Relaxed structures from a DFT study of Si on Mo's site in a stack of amorphous Al2O3 between Mo(110) electrodes with 6.2 more O per nm²

They can include metastable forms and reference structures, such as a clean host or a free molecule. Learned potentials proposed many of the starting structures, and made any amorphous part.

A periodic cell (Al66Mo79O113Si), relaxed in r2SCAN:
259
Lattice="10.3305 0 0 -0.961 10.8722 0 -0.2995 -0.2662 28.168" pbc="T T T"
Mo 1.57 2.501 0.007
Mo 9.329 3.011 0.012
Mo 8.764 5.867 0.035
Mo 3.375 9.988 0.043
Mo 6.852 1.151 0.102
Mo 4.204 1.712 0.092
Mo 1.002 5.317 0.097
Mo 0.778 10.653 0.067
Mo 3.53 7.284 0.16
Mo -0.506 9.621 2.121
Mo 7.214 10.228 2.127
Mo 5.529 0.009 2.232
Mo 2.891 0.777 2.205
Mo 0.244 1.452 2.238
Mo 7.891 2.082 2.201
Mo 5.265 2.789 2.239
Mo 2.63 3.498 2.152
Mo -0.051 4.14 2.25
Mo 7.635 4.854 2.184
Mo 5.014 5.505 2.235
Mo 2.376 6.204 2.208
Mo -0.286 6.941 2.223
Mo 7.4 7.579 2.159
Mo 4.788 8.224 2.184
Mo 2.099 8.933 2.253
Mo 9.339 0.442 4.399
Mo 6.731 1.109 4.438
Mo 4.065 1.792 4.434
Mo 1.426 2.467 4.447
Mo 9.098 3.185 4.437
Mo 6.477 3.812 4.436
Mo 1.179 5.213 4.428
Mo 6.224 6.563 4.421
Mo 0.933 7.928 4.409
Mo 8.594 8.618 4.443
Mo 5.988 9.27 4.437
Mo 3.351 9.944 4.446
Mo 0.687 10.616 4.444
Mo 3.838 4.508 4.453
Mo 8.845 5.897 4.463
Mo 3.584 7.244 4.453
Mo 0.215 1.48 6.636
Mo 2.637 3.477 6.644
Mo 5.026 5.518 6.644
Mo 2.374 6.182 6.641
Mo -0.532 9.676 6.613
Mo 5.495 0.022 6.653
Mo 2.848 0.78 6.704
Mo 7.921 2.131 6.686
Mo 5.298 2.764 6.68
Mo -0.029 4.171 6.669
Mo 7.63 4.894 6.67
Mo -0.29 6.905 6.676
Mo 7.383 7.66 6.68
Mo 4.792 8.199 6.726
Mo 2.113 8.902 6.699
Mo 7.134 10.329 6.748
Si 6.565 1.05 8.737
Mo 8.806 5.964 8.749
Mo 9.463 0.537 8.84
Mo 9.163 3.304 8.826
Mo 3.902 4.381 8.849
Mo 1.263 5.155 8.833
Mo 6.156 6.498 8.816
Mo 0.845 8.052 8.769
Mo 4.062 1.655 8.871
Mo 1.454 2.456 8.898
Mo 6.513 3.696 8.873
Mo 3.516 7.101 8.937
Mo 8.585 8.668 8.868
Mo 3.356 9.92 8.856
Mo 0.756 10.612 8.875
Mo 5.855 9.325 9.475
O -0.351 5.047 10.114
O 1.622 6.735 10.146
O 7.725 7.143 10.13
O 7.727 10.06 10.149
O 2.286 3.947 10.211
O 4.631 5.787 10.227
O 4.055 8.557 10.199
O -0.184 2.155 10.253
O 2.459 1.432 10.381
O 6.472 3.972 10.937
Al 3.656 0.224 11.548
Al 0.267 6.481 11.455
O 5.968 9.19 11.484
O 7.382 1.24 11.652
Al 2.735 2.961 11.653
Al 5.314 5.051 11.81
Al 7.64 7.203 11.931
Al 7.182 10.555 11.988
O 4.107 1.886 12.102
Al -0.134 2.033 12.067
Al 7.299 2.881 12.094
O 0.524 8.128 12.126
O 8.983 6.14 12.222
O 9.915 0.311 12.277
O 5.974 6.647 12.338
O 1.303 10.376 12.379
O 8.995 3.284 12.53
O 3.703 4.412 12.522
Al 4.786 8.168 12.467
O 8.232 8.784 12.52
Al -0.361 9.693 12.583
O 3.701 9.861 12.641
O 0.957 5.396 12.669
O 3.203 7.228 12.682
O 1.414 2.618 12.828
Al 2.11 8.742 12.833
O 6.098 3.732 13.312
Al 2.582 5.654 13.306
Al 9.589 4.806 13.357
Al 4.7 2.563 13.612
O 6.704 10.461 13.822
Al 4.872 10.409 14.129
O 5.091 8.526 14.231
Al 7.904 9.275 14.244
O 5.665 1.313 14.315
O 8.188 5.274 14.439
O -0.686 9.597 14.412
O 1.828 8.543 14.556
Al 1.766 3.125 14.684
O 3.41 2.401 14.825
O 0.114 4.003 14.781
Al 6.794 4.249 14.908
O 2.315 4.994 14.959
O 7.483 7.86 15.148
O 8.02 2.977 15.44
O -0.119 6.866 15.439
Al 0.28 8.624 15.527
Al 8.479 6.489 15.627
O 3.753 10.441 15.604
O 5.927 5.771 15.662
Al 5.676 7.631 15.684
Al 2.928 8.963 15.869
Al 4.731 1.438 15.956
O 5.593 3.312 16.118
Al 0.883 5.487 16.07
O 0.997 2.248 16.188
Al 9.645 3.098 16.23
O 3.964 7.65 16.383
O 1.47 9.204 16.846
Al 7.151 2.566 16.926
O 9.303 9.037 17.037
O 6.202 1.072 17.117
O -0.391 4.643 17.136
O 6.392 9.063 17.052
Al 5.62 4.879 17.233
O 8.155 6.576 17.35
O 1.772 6.31 17.431
O 3.509 1.342 17.457
Al 1.773 1.665 17.639
O 8.816 2.068 17.599
Al 7.85 8.286 17.677
O 7.164 4.161 17.829
Al 3.614 6.632 17.779
O 3.91 4.754 17.917
Al 5.74 10.449 17.922
O 5.474 6.566 18.115
Al 0.295 9.515 18.054
Al 8.719 5.171 18.48
O 1.174 0.291 18.607
O 4.222 9.877 18.613
Al 4.199 0.464 18.83
O 1.712 2.934 18.921
Al 1.164 6.758 19.051
Al 3 4.112 19.238
O 7.597 0.288 19.322
Al 8.519 1.901 19.327
O 2.993 7.538 19.273
O -0.476 6.276 19.492
O 7.626 8.148 19.484
O 0.362 8.472 19.456
Al 6.314 6.817 19.619
O 9.284 3.732 19.716
O 7.501 5.612 19.918
O 2.179 10.332 19.885
O 5.13 1.332 19.972
O 2.09 5.433 20.033
Al 3.397 9.078 20.146
Al 0.48 3.028 20.185
O -0.299 1.395 20.343
O 7.195 2.684 20.315
Al 9.212 7.773 20.356
Al 1.506 -0.094 20.46
O 3.825 3.479 20.663
Al 6.494 0.378 20.794
O 4.964 6.612 20.754
Al 7.77 4.256 20.942
Al 5.476 2.776 21.031
Al 3.187 6.528 20.953
O 4.758 9.636 21.173
O -0.802 9.826 21.306
O 2.63 8.073 21.678
Al 9.51 0.468 21.844
O 2.035 0.837 21.824
O 1.123 3.528 21.794
O 6.131 4.357 21.866
O 6.934 10.553 21.945
O 6.026 1.506 22.225
Al 2.909 3.782 22.197
O 9.082 7.51 22.168
O 8.886 4.691 22.296
O 3.463 5.47 22.416
Al 5.335 5.891 22.418
O 8.924 2.102 22.451
Al 5.877 9.187 22.464
O 6.264 7.48 22.696
Al -0.34 3.442 22.816
Al -0.982 9.144 23.099
Al 3.02 0.888 23.223
Al 7.377 1.943 23.217
O 3.669 2.594 23.258
Al 8.919 6.129 23.282
Al 2.213 8.533 23.322
O -0.133 0.122 23.501
O 2.842 10.166 23.663
O 0.514 8.573 23.861
O 5.368 9.238 24.185
O 7.084 3.315 24.299
O 0.028 5.801 24.291
O 5.149 5.878 24.321
O 7.938 8.98 24.32
O 0.155 3.02 24.413
O 7.612 6.138 24.451
O 7.401 0.871 24.611
O 2.506 7.307 24.597
Al 6.615 7.697 24.551
Al 0.485 1.253 24.748
O 2.214 1.3 24.774
O 2.549 4.343 24.887
Al 4.126 10.266 24.947
Al 3.49 5.871 25.015
Al 6.451 4.808 25.055
Al 3.521 2.688 25.166
Al 0.678 7.291 25.201
Al 7.535 10.507 25.218
O 4.845 1.133 25.301
Al 0.807 4.475 25.347
Al 6.295 2.149 25.469
O 5.117 3.572 25.759
O 9.91 0.42 26.009
O 6.562 7.774 26.448
O -0.409 8.119 26.444
O 1.16 6.017 26.473
O 4.088 9.445 26.499
O 4.026 5.926 26.749
O 0.286 3.54 26.847
O 6.987 5.035 26.816
O 7.266 2.351 26.941
O 6.726 10.446 26.889
O 2.92 2.686 26.951
Mo 8.326 7.986 27.871
Mo 5.827 6.412 27.96
Mo 5.63 8.973 27.965
Mo 9.315 0.319 28.065
Mo 6.146 3.587 28.154
Mo 3.739 4.299 28.152
Mo 0.632 7.588 28.155
